Relaxed structures: Fm-3m Rb2Te(110) on F-43m BAs(110)

1 cell of Rb2Te(110) on 3 of BAs(110), with [1-10] along [1-1-2]; the film is strained by −2.5% and −2.5% in the plane and +2.3% along its normal. The learned potential PET-MAD placed the film on the substrate, for up to three pairs of terminations. DFT then relaxed up to 6 Å on each side of the interface, with the rest of the substrate held and the rest of the film rigid, and the same atoms of each slab alone.

The interface (42 As, 42 B, 12 Rb and 6 Te atoms), relaxed in r2SCAN+rVV10:
102
Lattice="3.3803 4.7805 0 -6.7606 4.7805 0 0 0 53.76" pbc="T T F"
As -0.003 1.116 6.948
As -3.384 5.897 6.948
As -0.003 5.897 6.948
B -1.693 2.119 7.475
B -5.073 6.899 7.475
B -1.693 6.899 7.475
As -5.071 3.611 8.789
As -1.69 3.611 8.789
As 1.69 3.611 8.789
B -3.381 4.776 8.774
B -0.001 4.776 8.774
B -3.381 9.556 8.774
As 0.003 1.188 10.475
B -1.688 2.383 10.492
As -3.378 5.969 10.475
As 0.003 5.969 10.475
B -5.068 7.164 10.492
B -1.688 7.164 10.492
B 0 0 12.167
As -5.07 3.585 12.167
As -1.69 3.585 12.167
As 1.69 3.585 12.167
B -3.38 4.78 12.167
B 0 4.78 12.167
As 0 1.195 13.858
B -1.69 2.39 13.858
B 1.69 2.39 13.858
As -3.38 5.976 13.858
As 0 5.976 13.858
B -1.69 7.171 13.858
B 0 0 15.548
As -5.07 3.585 15.548
As -1.69 3.585 15.548
As 1.69 3.585 15.548
B -3.38 4.78 15.548
B 0 4.78 15.548
As 0 1.195 17.238
B -1.69 2.39 17.238
B 1.69 2.39 17.238
As -3.38 5.976 17.238
As 0 5.976 17.238
B -1.69 7.171 17.238
B 0 0 18.928
As -5.07 3.585 18.928
As -1.69 3.585 18.928
As 1.69 3.585 18.928
B -3.38 4.78 18.928
B 0 4.78 18.928
As 0 1.195 20.618
B -1.69 2.39 20.618
B 1.69 2.39 20.618
As -3.38 5.976 20.618
As 0 5.976 20.618
B -1.69 7.171 20.618
B 0 0 22.308
As -5.07 3.585 22.308
As -1.69 3.585 22.308
As 1.69 3.585 22.308
B -3.38 4.78 22.308
B 0 4.78 22.308
As 0 1.195 23.998
B -1.69 2.39 23.998
B 1.69 2.39 23.998
As -3.38 5.976 23.998
As 0 5.976 23.998
B -1.69 7.171 23.998
As -1.692 3.579 25.683
As 1.687 3.588 25.688
B -3.377 4.764 25.661
B -0.005 4.779 25.715
As -1.683 8.355 25.692
B -3.377 9.546 25.669
As -0.009 1.247 27.356
B -1.724 2.392 27.357
As -3.376 6 27.352
B -1.667 7.133 27.365
B -5.053 7.179 27.364
As 0.011 5.95 27.455
B -3.371 4.489 28.641
B -3.394 9.286 28.637
As -1.689 3.501 29.137
B 0.004 4.709 29.129
As 1.718 3.499 29.181
As -1.708 8.304 29.154
Rb 0.025 1.542 31.396
Te -0.06 5.408 31.429
Rb -3.359 4.146 31.938
Rb 1.469 4.198 34.533
Rb -1.842 6.569 34.581
Te -5.269 5.39 34.681
Rb -0.166 1.786 37.662
Rb -3.615 4.22 37.662
Te -0.199 5.392 37.662
Rb 1.456 4.22 40.733
Te -5.27 5.392 40.733
Rb -1.856 6.566 40.733
Rb -0.173 1.791 43.751
Rb -3.612 4.223 43.755
Te -0.206 5.398 43.862
Te -5.28 5.402 46.721
Rb 1.545 4.162 46.85
Rb -1.961 6.645 46.835

The strained slab of Fm-3m Rb2Te(110) alone (12 Rb and 6 Te atoms), relaxed in r2SCAN+rVV10:
18
Lattice="3.3803 4.7805 0 -6.7606 4.7805 0 0 0 28.8" pbc="T T F"
Rb -3.505 4.143 6.748
Rb -0.249 1.845 6.761
Te -0.189 5.383 6.877
Te -5.256 5.38 9.737
Rb 1.478 4.205 9.841
Rb -1.843 6.553 9.845
Rb -0.147 1.766 12.864
Rb -3.595 4.201 12.864
Te -0.18 5.373 12.864
Rb 1.475 4.201 15.935
Te -5.251 5.373 15.935
Rb -1.837 6.547 15.935
Rb -0.154 1.772 18.953
Rb -3.593 4.204 18.958
Te -0.187 5.379 19.064
Te -5.26 5.383 21.923
Rb -1.941 6.626 22.037
Rb 1.564 4.143 22.052
